Relaxed surfaces of SiB5Ge (C2/m)

Miller indices refer to the conventional cell with roughly a = 9.4 Å, b = 6.5 Å, c = 10.9 Å, beta = 115.3°. A slab's termination, or an adsorbate's site, needn't be the most stable one. Unless it was free, the lattice is the bulk crystal's, which may come from another functional.

A (101) slab (80 B, 16 Ge and 16 Si atoms), relaxed in r2SCAN+rVV10:
112
Lattice="6.4736 0 0 0 17.1786 0 0 0 23.2709" pbc="T T F"
Si 2.067 12.511 6.945
Si 4.407 12.511 6.945
B 0.815 4.196 7.005
B 5.659 4.196 7.005
B 1.284 5.841 7.063
B 5.189 5.841 7.063
B 1.888 14.459 7.18
B 4.586 14.459 7.18
B 3.237 1.335 7.365
B 3.237 15.448 7.425
Ge 3.237 6.507 7.518
B 0 6.879 7.53
Ge 3.237 8.889 7.461
B 0 10.031 7.562
Ge 0 0.087 7.672
Ge 0 14.889 7.708
Si 2.038 2.952 7.879
Si 4.436 2.952 7.879
B 0 5.29 8.125
B 0 8.43 8.131
B 3.237 13.81 8.083
B 1.792 0.933 8.185
B 4.682 0.933 8.185
B 1.48 9.64 8.177
B 4.994 9.64 8.177
B 0.907 11.366 8.166
B 5.567 11.366 8.166
B 3.237 16.978 8.193
B 2.352 0.319 9.735
B 4.121 0.319 9.735
B 1.777 2.01 9.712
B 4.697 2.01 9.712
B 3.237 3.155 9.749
B 1.447 10.694 9.726
B 5.027 10.694 9.726
B 0 11.768 9.783
B 3.237 6.269 9.866
Si 1.171 8.685 9.948
Si 5.302 8.685 9.948
B 0 14.809 9.863
Ge 0 5.038 10.121
Ge 3.237 13.645 10.094
B 3.237 1.594 10.597
Ge 0 2.619 10.597
B 3.237 4.644 10.622
Ge 3.237 11.246 10.563
B 0 10.245 10.694
B 0 13.248 10.722
B 1.796 5.772 10.791
B 4.678 5.772 10.791
Si 1.172 16.298 10.779
Si 5.302 16.298 10.779
B 2.36 7.446 10.922
B 4.113 7.446 10.922
B 1.446 14.3 10.856
B 5.028 14.3 10.856
B 0.877 13.586 12.349
B 5.597 13.586 12.349
B 1.791 6.732 12.415
B 4.682 6.732 12.415
Si 2.065 4.734 12.492
Si 4.408 4.734 12.492
B 3.237 7.783 12.549
B 1.441 15.259 12.48
B 5.032 15.259 12.48
B 3.237 10.786 12.576
B 0 16.388 12.649
Ge 3.237 1.233 12.674
B 0 2.259 12.674
Ge 0 9.785 12.708
Ge 3.237 15.994 13.15
Ge 0 7.386 13.177
Si 2.066 12.346 13.323
Si 4.408 12.346 13.323
B 3.237 6.222 13.408
B 0 14.762 13.405
B 0 0.697 13.522
B 0.884 3.534 13.536
B 5.589 3.534 13.536
B 3.237 9.263 13.488
B 1.79 10.338 13.545
B 4.684 10.338 13.545
B 1.46 1.842 13.559
B 5.014 1.842 13.559
B 1.445 2.92 15.086
B 5.029 2.92 15.086
B 0 4.054 15.078
B 2.33 9.665 15.105
B 4.143 9.665 15.105
B 1.757 11.391 15.093
B 4.716 11.391 15.093
B 3.237 12.601 15.139
B 3.237 15.742 15.146
B 0 7.221 15.187
Si 1.199 0.901 15.392
Si 5.275 0.901 15.392
Ge 3.237 3.766 15.599
Ge 3.237 6.142 15.563
B 3.237 11.001 15.709
B 3.237 14.152 15.741
B 0 5.584 15.846
Ge 0 12.143 15.809
Ge 0 14.525 15.752
B 0 2.518 15.906
B 1.349 6.573 16.091
B 5.124 6.573 16.091
B 1.953 15.19 16.208
B 4.521 15.19 16.208
Si 1.17 8.52 16.326
Si 5.303 8.52 16.326
B 2.422 16.835 16.266
B 4.052 16.835 16.266

A (10-2) slab (80 B, 16 Ge and 16 Si atoms), relaxed in r2SCAN+rVV10:
112
Lattice="6.4736 0 0 0 17.2592 0 0 0 23.4737" pbc="T T F"
B 0 14.419 6.996
B 1.352 6.734 7.146
B 5.121 6.734 7.146
B 0 5.673 7.204
B 1.415 15.304 7.151
B 5.058 15.304 7.151
Si 1.132 17.224 7.191
Si 5.342 17.224 7.191
B 0.817 8.323 7.268
B 5.657 8.323 7.268
B 3.237 11.304 7.537
B 3.237 2.608 7.59
Ge 0 3.805 7.584
Ge 3.237 6.137 7.626
Ge 0 12.603 7.683
Ge 3.237 14.759 7.84
Si 2.003 9.7 7.973
Si 4.471 9.7 7.973
B 2.312 1.282 8.156
B 4.161 1.282 8.156
B 1.75 2.975 8.247
B 4.724 2.975 8.247
B 3.237 4.126 8.281
B 0 6.999 8.284
B 1.76 11.717 8.343
B 4.714 11.717 8.343
B 0 15.646 8.269
B 3.237 12.73 8.456
B 3.237 0.856 9.638
B 3.237 9.482 9.678
B 1.762 1.869 9.768
B 4.712 1.869 9.768
B 1.775 10.586 9.818
B 4.699 10.586 9.818
B 0 6.624 9.948
B 2.354 12.245 9.946
B 4.12 12.245 9.946
B 0 15.347 9.939
Si 2.063 3.884 10.044
Si 4.41 3.884 10.044
Ge 3.237 7.434 9.994
Ge 3.237 16.103 10.084
Ge 0 1.346 10.705
Ge 0 10.025 10.675
Si 1.168 13.643 10.71
Si 5.306 13.643 10.71
B 0.876 5.267 10.826
B 5.597 5.267 10.826
B 3.237 10.85 10.838
B 3.237 2.184 10.854
B 1.456 6.905 10.924
B 5.018 6.905 10.924
B 1.462 15.596 11.042
B 5.012 15.596 11.042
B 0 8.012 11.056
B 0 16.599 11.19
B 0 4.758 12.284
B 1.462 5.761 12.432
B 5.012 5.761 12.432
B 0 13.345 12.418
B 1.456 14.453 12.55
B 5.018 14.453 12.55
B 3.237 1.914 12.62
B 3.237 10.507 12.636
B 0.876 16.091 12.648
B 5.597 16.091 12.648
Ge 0 2.752 12.769
Si 1.168 7.714 12.764
Si 5.306 7.714 12.764
Ge 0 11.332 12.799
Si 2.063 0.214 13.429
Si 4.41 0.214 13.429
Ge 3.237 5.254 13.389
B 0 6.01 13.535
B 2.354 9.113 13.528
B 4.12 9.113 13.528
Ge 3.237 13.924 13.48
B 0 14.733 13.526
B 1.762 2.229 13.706
B 4.712 2.229 13.706
B 1.775 10.771 13.656
B 4.699 10.771 13.656
B 3.237 3.242 13.836
B 3.237 11.875 13.796
B 3.237 8.627 15.018
B 1.76 9.641 15.13
B 4.714 9.641 15.13
B 1.75 1.123 15.226
B 4.724 1.123 15.226
B 0 5.712 15.205
B 0 14.359 15.19
B 3.237 17.232 15.192
B 2.312 2.816 15.317
B 4.161 2.816 15.317
Si 2.003 11.657 15.501
Si 4.471 11.657 15.501
Ge 3.237 6.599 15.634
Ge 0 8.755 15.791
Ge 3.237 15.22 15.847
Ge 0 0.293 15.889
B 3.237 1.49 15.883
B 3.237 10.053 15.937
B 0.817 13.034 16.205
B 5.657 13.034 16.205
Si 1.132 4.133 16.283
Si 5.342 4.133 16.283
B 1.415 6.053 16.322
B 5.058 6.053 16.322
B 1.352 14.623 16.327
B 5.121 14.623 16.327
B 0 15.684 16.27
B 0 6.938 16.478

A (011) slab (80 B, 16 Ge and 16 Si atoms), relaxed in r2SCAN+rVV10:
112
Lattice="9.4105 0 0 4.656 11.796 0 0 0 23.3694" pbc="T T F"
Si 5.214 9.248 6.917
B 5.995 2.413 6.979
B 7.187 3.595 6.958
B 3.505 8.264 6.978
Si 4.2 3.181 7.214
B 11.601 9.23 7.156
B 12.062 10.827 7.277
B 4.984 5.038 7.419
B 6.69 5.173 7.382
B 8.262 7.957 7.533
B 4.385 11.029 7.484
B 1.213 2.067 7.553
Ge 10.699 5.482 7.55
Ge 8.359 11.456 7.598
Ge 6.03 0.495 7.66
Ge 3.541 6.393 7.681
Si 8.764 2.719 7.808
B 0.412 0.612 8.104
B 5.901 3.794 8.129
B 7.36 6.59 8.069
B 6.725 8.41 8.083
Si 10.03 8.698 8.103
B 12.969 9.64 8.117
B 9.188 6.707 8.175
B 2.19 0.912 8.294
B 10.564 3.617 8.334
B 8.152 9.523 8.269
B 2.636 2.657 8.37
B 6.74 7.425 9.6
B 8.158 6.385 9.693
B 7.175 9.137 9.717
B 1.241 0.511 9.772
Si 8.807 1.39 9.824
B 2.571 1.696 9.848
B 9.571 3.31 9.792
B 5.907 0.278 9.919
B 1.959 3.444 9.949
B 3.455 6.148 9.909
B 8.98 9.354 9.933
Si 9.894 7.375 10.046
Ge 5.883 3.695 10.135
Ge 12.942 9.653 10.15
Ge 8.15 4.542 10.612
Ge 5.828 10.425 10.634
Si 4.132 0.865 10.712
B 1.093 2.069 10.706
Si 5.19 6.879 10.69
B 8.052 7.936 10.662
B 2.656 4.807 10.807
B 9.704 10.671 10.789
B 4.438 4.936 10.859
B 11.483 6.57 10.914
B 11.487 10.914 10.91
B 7.267 0.838 10.959
B 5.856 1.844 10.985
B 3.403 7.749 10.959
B 3.506 4.622 12.384
B 11.505 5.629 12.41
B 10.614 10.514 12.411
B 4.923 1.531 12.51
B 11.94 7.349 12.459
B 11.945 11.693 12.456
B 6.705 1.659 12.562
B 4.313 7.592 12.581
B 8.268 4.398 12.664
Si 5.229 5.602 12.657
Ge 8.189 7.838 12.736
B 5.965 10.327 12.708
Si 8.827 11.384 12.68
Ge 1.211 1.925 12.758
Ge 3.478 2.772 13.234
Ge 10.486 8.61 13.219
Si 13.533 10.887 13.324
B 7.403 3.023 13.42
B 5.037 8.909 13.437
B 5.906 0.319 13.461
B 6.79 4.77 13.522
Si 9.965 5.077 13.546
B 3.454 6.189 13.451
B 9.2 3.156 13.577
B 8.121 5.956 13.597
B 1.203 0.082 13.677
B 6.842 9.126 13.652
B 7.277 10.838 13.769
B 8.207 2.85 15.036
B 6.726 3.81 15
B 7.171 5.555 15.075
B 5.866 8.739 15.1
B 3.461 2.673 15.241
B 4.829 11.556 15.195
B 8.949 5.854 15.266
B 10.459 8.623 15.252
Si 3.988 9.565 15.266
B 7.292 9.853 15.286
B 6.657 11.673 15.3
Si 10.008 3.748 15.561
Ge 5.82 0.074 15.688
Ge 3.331 5.972 15.709
Ge 8.073 0.985 15.819
B 8.148 4.4 15.817
Ge 5.658 6.806 15.772
B 5.755 10.305 15.836
B 9.632 7.234 15.885
B 2.671 1.294 15.987
B 4.377 1.428 15.951
B 11.366 7.436 16.092
Si 5.161 3.286 16.156
B 11.827 9.033 16.214
B 2.174 2.872 16.412
B 3.366 4.054 16.391
B 10.512 9.999 16.392
Si 8.804 9.015 16.452

A (31-2) slab (80 B, 16 Ge and 16 Si atoms), relaxed in r2SCAN+rVV10:
112
Lattice="10.3786 0 0 -3.0061 10.3632 0 0 0 24.0658" pbc="T T F"
B 1.414 4.663 6.812
Si 5.669 5.615 6.964
B 1.611 6.37 6.969
B -0.22 4.21 7.114
B 6.853 0.323 7.212
Si -0.152 7.233 7.249
B 6.41 1.79 7.522
B 5.331 0.403 7.635
B -1.252 5.485 7.564
Ge 2.867 3.641 7.725
B 8.077 1.267 7.77
Ge 3.131 7.336 7.805
B 2.116 0.282 7.857
B 3.349 9.284 7.91
Ge -0.659 2.404 8.036
Si 6.344 3.641 8.09
Ge 6.65 8.698 8.055
B 5.015 9.866 8.075
B 3.786 0.247 8.264
B 7.597 5.4 8.302
B -0.355 9.058 8.278
B 2.694 1.706 8.493
Si 0.66 5.393 8.511
B 4.531 4.493 8.59
B 6.41 6.742 8.552
B -2.042 9.676 8.605
B 0.892 1.108 8.699
B 4.643 6.251 8.724
B 0.624 9.534 9.693
B 7.304 4.32 9.784
B 3.708 1.015 9.885
B 7.316 6.093 9.922
B -1.12 8.947 9.926
B 5.529 3.801 9.964
Si 4.887 10.311 9.968
B 5.61 6.643 10.134
B 0.716 0.024 10.237
B 4.428 5.211 10.217
Ge 2.224 8.381 10.243
Si 1.846 1.917 10.323
Ge 8.92 3.139 10.345
B 1.19 5.16 10.374
Ge 5.156 2.044 10.934
B 6.173 5.145 10.879
Ge -1.593 7.195 10.905
B 2.909 5.117 11.115
Si 5.455 8.363 11.11
B 6.638 10.248 11.139
B 1.705 3.695 11.21
B 1.833 6.545 11.186
B 8.526 1.336 11.309
B 0.014 4.231 11.344
Si -0.378 10.28 11.272
B 6.719 0.79 11.437
B 0.014 6.008 11.4
B 3.645 9.33 11.366
B 2.672 4.093 12.629
B 9.378 0.651 12.722
B 2.74 5.916 12.7
B 6.372 9.238 12.666
B 0.865 3.547 12.757
Si 6.763 4.966 12.794
B 7.687 1.188 12.855
B -0.252 4.998 12.926
B 4.553 8.701 12.88
Si 0.93 6.883 12.956
B 3.476 10.129 12.951
Ge 4.235 2.839 13.132
Ge 7.978 8.051 13.16
B 0.213 10.101 13.186
Ge 0.471 1.744 13.721
Si 7.545 2.966 13.743
B 5.196 10.086 13.692
B 8.675 4.859 13.828
Ge 4.161 6.865 13.823
B 1.958 10.035 13.848
B 0.775 8.603 13.932
B 3.862 1.082 14.102
Si 1.498 4.935 14.098
B 7.505 6.299 14.14
B -0.93 9.153 14.144
B 5.684 3.868 14.181
B 2.087 0.563 14.281
B 5.762 5.712 14.373
B 1.742 8.996 15.342
B 8.5 3.775 15.367
B 4.86 0.39 15.476
B 8.427 5.57 15.461
B -0.024 8.504 15.514
B 6.697 3.177 15.573
Si 5.726 9.853 15.554
B 5.606 4.636 15.802
B 6.74 6.188 15.788
B -1.212 9.846 15.763
Si 3.048 1.242 15.976
Ge -0.328 2.479 16.03
B 1.37 5.38 15.991
Ge -0.264 6.549 16.01
B 7.276 4.601 16.209
B 3.037 5.962 16.156
Ge 6.524 1.242 16.34
B 1.315 3.616 16.296
Ge 3.254 7.91 16.26
B 4.06 4.48 16.431
B 2.981 3.093 16.544
B -2.741 9.761 16.502
Si 6.537 8.013 16.816
B 2.539 4.56 16.854
B 9.611 0.673 16.951
B 4.775 8.877 17.097
Si 0.716 9.631 17.101
B 7.977 0.22 17.253

A (100) slab (60 B, 12 Ge and 12 Si atoms), relaxed in r2SCAN+rVV10 with the first 32 atoms held:
84
Lattice="6.4736 0 0 0 10.9048 0 0 0 26.6794" pbc="T T F"
B 3.237 5.237 11.22
Si 2.07 6.974 11.205
Si 4.404 6.974 11.205
B 3.237 10.776 11.273
B 2.359 1.407 11.527
B 4.115 1.407 11.527
Ge 0 4.379 11.942
Ge 0 9.813 11.894
B 1.785 5.318 12.325
B 4.688 5.318 12.325
B 1.778 10.809 12.288
B 4.696 10.809 12.288
B 3.237 2.554 12.723
B 3.237 8.032 12.73
B 3.237 4.333 12.767
B 3.237 9.759 12.76
B 1.785 1.569 13.165
B 4.688 1.569 13.165
B 1.778 6.983 13.202
B 4.696 6.983 13.202
Ge 0 2.508 13.548
Ge 0 7.979 13.596
B 2.359 5.48 13.963
B 4.115 5.48 13.963
B 3.237 7.016 14.217
B 3.237 1.65 14.27
Si 2.07 10.817 14.285
Si 4.404 10.817 14.285
B 0 3.228 15.475
Si 1.167 4.965 15.46
Si 5.306 4.965 15.46
B 0 8.767 15.527
Si 6.472 8.925 6.968
B 0 2.03 7.253
B 0.789 3.424 7.404
B 5.685 3.424 7.403
Ge 3.237 0.902 7.8
Ge 3.237 6.664 7.868
B 1.504 1.96 8.001
B 4.969 1.96 8.001
B 1.303 7.421 7.989
B 5.17 7.421 7.989
B 0 4.641 8.51
B 0 0.864 8.553
B 0 6.36 8.592
B 0 10.091 8.633
B 1.365 8.95 8.793
B 5.109 8.95 8.793
B 1.491 3.671 8.933
B 4.983 3.671 8.933
Ge 3.237 9.88 9.236
Ge 3.237 4.626 9.281
B 0.879 7.467 9.715
B 5.595 7.467 9.715
Si 1.177 1.97 10.024
Si 5.297 1.97 10.024
B 0 3.695 10.013
B 0 9.007 10.002
B 0.882 10.28 15.79
B 5.565 10.289 15.806
Ge 3.26 2.418 16.15
Ge 3.244 7.829 16.163
B 1.438 3.271 16.508
B 5.074 3.269 16.55
B 1.448 8.791 16.605
B 5.013 8.805 16.612
B 6.461 0.509 16.965
B 6.471 2.266 17
B 0.035 6.033 17.02
B 0.001 7.782 17.056
B 1.557 4.915 17.439
B 5.093 4.885 17.471
B 1.467 10.429 17.464
B 4.951 10.486 17.509
Ge 3.135 0.671 17.925
Ge 3.291 5.939 18.006
B 0.999 3.254 18.205
B 0.126 4.789 18.206
B 5.658 3.383 18.254
B 6.455 10.274 18.278
B 2.499 2.539 18.692
Si 1.235 8.669 18.717
Si 5.213 8.664 18.72
Si 3.95 3.779 19.304

A (201) slab (60 B, 12 Ge and 12 Si atoms), relaxed in r2SCAN+rVV10 with the first 30 atoms held:
84
Lattice="6.4736 0 0 -3.2368 13.5967 0 0 0 24.1287" pbc="T T F"
B 0 2.246 10.362
B 3.237 6.238 10.354
Ge 3.237 1.137 10.651
B 3.237 12.781 10.888
B -1.778 11.637 11.008
B 1.778 11.637 11.008
B 0.878 3.625 11.085
B 5.596 3.625 11.085
B 1.459 1.96 11.337
B 5.015 1.96 11.337
B -2.359 9.971 11.26
B 2.359 9.971 11.26
B 0 0.816 11.457
Ge 0 12.46 11.694
B 0 7.359 11.991
B 3.237 11.35 11.983
Ge 3.237 6.318 12.409
Si -1.167 9.014 12.521
Si 1.167 9.014 12.521
B 0 4.341 12.58
B 1.452 3.266 12.691
B 5.022 3.266 12.691
B -1.452 7.091 13.066
B 1.452 7.091 13.066
Si 1.167 1.343 13.237
Si 5.306 1.343 13.237
B 0 6.017 13.178
Ge 3.237 4.039 13.349
B 0 2.998 13.766
B 0 12.604 13.775
B 3.237 5.616 7.2
Ge 0 4.387 7.399
B 1.939 1.33 7.543
B 4.535 1.33 7.543
B 3.237 2.456 7.727
B 2.44 6.885 7.802
B 4.034 6.885 7.802
Ge 0 2.06 7.907
B 1.74 5.303 7.904
B 4.734 5.303 7.904
B -0.82 13.321 7.884
B 0.82 13.321 7.884
B 3.237 4.087 8.021
B 3.237 1.059 8.671
Ge 0 9.49 8.788
B 3.237 10.695 8.861
Si -2.018 12.316 9.063
Si 2.018 12.316 9.063
B 3.237 7.63 9.233
B 1.755 6.575 9.345
B 4.718 6.575 9.345
B -1.754 10.337 9.628
B 1.754 10.337 9.628
Si 2.063 4.617 9.818
Si 4.411 4.617 9.818
B 3.237 9.27 9.804
Ge 0 7.356 9.965
Ge 3.237 11.537 14.034
B 0 9.553 14.303
B -1.472 8.386 14.437
B 1.472 8.386 14.437
B 2.347 0.35 14.485
B 4.126 0.35 14.485
B -0.909 6.665 14.718
B 0.909 6.665 14.718
B -1.448 12.276 14.751
B 1.448 12.276 14.751
B 0 11.179 14.863
Ge 3.237 9.306 15.038
B 0 8.07 15.128
B 3.237 4.133 15.343
B 3.237 1.051 15.946
Ge 0 3.212 15.943
Si 2.085 5.719 16.1
Si 4.388 5.719 16.1
B -1.469 13.511 16.111
B 1.469 13.511 16.111
Ge 0 0.87 16.417
B 3.237 2.723 16.382
B 1.897 3.755 16.394
B 4.577 3.755 16.394
Si -1.235 11.437 16.698
Si 1.235 11.437 16.698
B 0 13.134 16.838

A (20-3) slab (60 B, 12 Ge and 12 Si atoms), relaxed in r2SCAN+rVV10:
84
Lattice="6.4736 0 0 3.2368 13.6646 0 0 0 23.5817" pbc="T T F"
B 2.38 6.417 7.035
B 4.093 6.417 7.035
Ge 3.237 10.128 7.103
B 3.237 7.829 7.261
Si 4.848 11.888 7.367
Si 8.099 11.888 7.367
B 6.474 1.411 7.749
B 3.237 4.83 7.686
Ge 3.237 2.682 7.752
B 6.474 11.21 8.071
B 4.139 13.661 8.127
B 8.809 13.661 8.127
B 1.76 5.517 8.245
B 4.714 5.517 8.245
B 1.513 1.666 8.485
B 4.96 1.666 8.485
B 2.347 7.159 8.615
B 4.126 7.159 8.615
B 6.474 2.731 8.797
Ge 6.474 4.82 8.89
B 3.237 5.54 9.312
B 6.474 10.088 9.293
B 3.237 13 9.541
Si 5.319 8.318 9.623
Si 7.628 8.318 9.623
Ge 3.237 10.928 9.635
B 1.499 0.257 9.813
B 4.975 0.257 9.813
B 5.017 10.145 10.405
B 7.93 10.145 10.405
Si 1.19 2.156 10.453
Si 5.283 2.156 10.453
Ge 6.474 13.178 10.631
B 6.474 11.108 10.744
B 3.237 4.874 10.92
B 6.474 0.358 10.965
Ge 6.474 5.621 11.236
B 6.474 7.678 11.254
B 2.354 3.362 11.513
B 4.12 3.362 11.513
B 5.015 8.728 11.589
B 7.932 8.728 11.589
B 1.778 4.937 11.992
B 4.696 4.937 11.992
B 5.59 10.303 12.069
B 7.357 10.303 12.069
B 3.237 5.987 12.328
Ge 3.237 8.043 12.346
B 3.237 13.306 12.617
B 6.474 8.791 12.662
B 3.237 2.556 12.838
Ge 3.237 0.487 12.951
Si 4.427 11.509 13.129
Si 8.52 11.509 13.129
B 1.78 3.52 13.176
B 4.693 3.52 13.176
B 4.736 13.408 13.769
B 8.212 13.408 13.769
Ge 6.474 2.737 13.946
B 6.474 0.665 14.041
Si 2.082 5.346 13.959
Si 4.391 5.346 13.959
B 3.237 3.576 14.289
B 6.474 8.125 14.269
Ge 3.237 8.845 14.692
B 3.237 10.933 14.785
B 5.584 6.506 14.967
B 7.363 6.506 14.967
B 4.75 11.998 15.096
B 8.197 11.998 15.096
B 4.997 8.147 15.337
B 7.951 8.147 15.337
B 0.902 0.003 15.455
B 5.572 0.003 15.455
B 3.237 2.455 15.51
Ge 6.474 10.983 15.83
B 3.237 12.254 15.832
B 6.474 8.835 15.895
Si 1.611 1.777 16.215
Si 4.863 1.777 16.215
B 6.474 5.836 16.32
Ge 6.474 3.537 16.478
B 5.617 7.247 16.546
B 7.33 7.247 16.546

A (10-1) slab (60 B, 12 Ge and 12 Si atoms), relaxed in r2SCAN+rVV10 with the first 34 atoms held:
84
Lattice="6.4736 0 0 0 10.9472 0 0 0 26.5992" pbc="T T F"
Si 1.167 1.681 11.035
Si 5.306 1.681 11.035
B 0 3.532 11.173
B 3.237 8.984 11.188
B 2.359 7.333 11.328
B 4.115 7.333 11.328
Ge 0 9.597 11.743
Ge 3.237 4.172 11.759
B 1.785 8.708 12.232
B 4.688 8.708 12.232
B 1.459 3.239 12.285
B 5.015 3.239 12.285
B 0 0.599 12.396
B 3.237 6.169 12.361
B 0 4.049 12.898
B 3.237 9.618 12.864
B 1.452 1.51 13.027
B 5.022 1.51 13.027
B 1.778 6.978 12.974
B 4.696 6.978 12.974
Ge 3.237 0.621 13.517
Ge 0 6.045 13.501
B 0.878 2.885 13.932
B 5.596 2.885 13.932
B 0 1.234 14.071
B 3.237 6.685 14.087
Si 2.07 8.537 14.224
Si 4.404 8.537 14.224
Si 2.07 3.724 15.274
Si 4.404 3.724 15.274
B 0 0.08 15.427
B 3.237 5.576 15.411
B 0.878 9.376 15.566
B 5.596 9.376 15.566
B 0.796 5.298 7.203
B 5.677 5.298 7.203
B 0 6.685 7.169
Ge 3.237 7.79 7.635
Ge 0 1.937 7.803
B 1.517 6.684 7.942
B 4.956 6.684 7.942
B 1.873 1.032 8.087
B 4.601 1.032 8.087
B 0 4.031 8.115
B 3.237 9.765 8.128
B 0 7.632 8.596
B 3.237 1.915 8.668
B 1.519 4.868 8.713
B 4.954 4.868 8.713
B 1.812 10.421 8.794
B 4.661 10.421 8.794
Ge 0 9.572 9.234
Ge 3.237 3.9 9.261
B 2.367 0.82 9.762
B 4.107 0.82 9.762
B 0 4.638 9.821
B 3.237 10.143 9.877
Si 1.176 6.482 9.952
Si 5.298 6.482 9.952
Ge 3.237 0.659 16.001
Ge 0 6.248 15.985
B 1.755 5.31 16.525
B 4.719 5.31 16.525
B 1.442 10.746 16.521
B 5.031 10.746 16.521
B 0 8.227 16.6
B 3.237 2.627 16.659
B 0 0.633 17.131
B 3.237 6.099 17.123
B 1.436 9.079 17.215
B 5.038 9.079 17.215
B 1.759 3.593 17.273
B 4.714 3.593 17.273
Ge 3.237 8.119 17.367
Ge 0 2.604 17.517
B 3.237 3.542 18.065
B 2.342 4.996 18.2
B 4.132 4.996 18.2
B 0 8.795 18.292
Si 1.239 10.589 18.655
Si 5.234 10.589 18.655
B 0 7.435 19.248
Si 1.086 5.832 19.536
Si 5.388 5.832 19.536
